Relaxed structures: Ba2Sc2P2O

In Ba2Sc2P2O, every O atom was replaced by C or N. Each began in the structure of Ba2Sc2P2O, and the atoms and the lattice relaxed within its symmetry.

Ba2Sc2P2O (I4/mmm), relaxed in PBEsol:
{"group": "I4/mmm", "cell": {"a": 4.199, "c": 20.917}, "sites": [["Ba", "4e", 0, 0, 0.1495], ["O", "2a", 0, 0, 0], ["P", "4e", 0, 0, 0.4144], ["Sc", "4c", 0, 0.5, 0]]}

Ba2Sc2P2C (I4/mmm), relaxed in r2SCAN:
{"group": "I4/mmm", "cell": {"a": 4.474, "c": 16.811}, "sites": [["Ba", "4e", 0, 0, 0.1669], ["C", "2a", 0, 0, 0], ["P", "4e", 0, 0, 0.3896], ["Sc", "4c", 0, 0.5, 0]]}

Ba2Sc2P2N (I4/mmm), relaxed in r2SCAN (doubtful: it relaxed to a cell whose proportions differ from the given one's by over 8%):
{"group": "I4/mmm", "cell": {"a": 4.306, "c": 21.692}, "sites": [["Ba", "4e", 0, 0, 0.1395], ["N", "2a", 0, 0, 0], ["P", "4e", 0, 0, 0.4168], ["Sc", "4c", 0, 0.5, 0]]}

Ba2Sc2P2C (I4/mmm), held on the lattice of Ba2Sc2P2O, relaxed in PBEsol:
{"group": "I4/mmm", "cell": {"a": 4.199, "c": 20.917}, "sites": [["Ba", "4e", 0, 0, 0.1387], ["C", "2a", 0, 0, 0], ["P", "4e", 0, 0, 0.4135], ["Sc", "4c", 0, 0.5, 0]]}

Ba2Sc2P2C (I4/mmm), held on the lattice of Ba2Sc2P2O, relaxed in r2SCAN:
{"group": "I4/mmm", "cell": {"a": 4.232, "c": 21.722}, "sites": [["Ba", "4e", 0, 0, 0.1363], ["C", "2a", 0, 0, 0], ["P", "4e", 0, 0, 0.4155], ["Sc", "4c", 0, 0.5, 0]]}
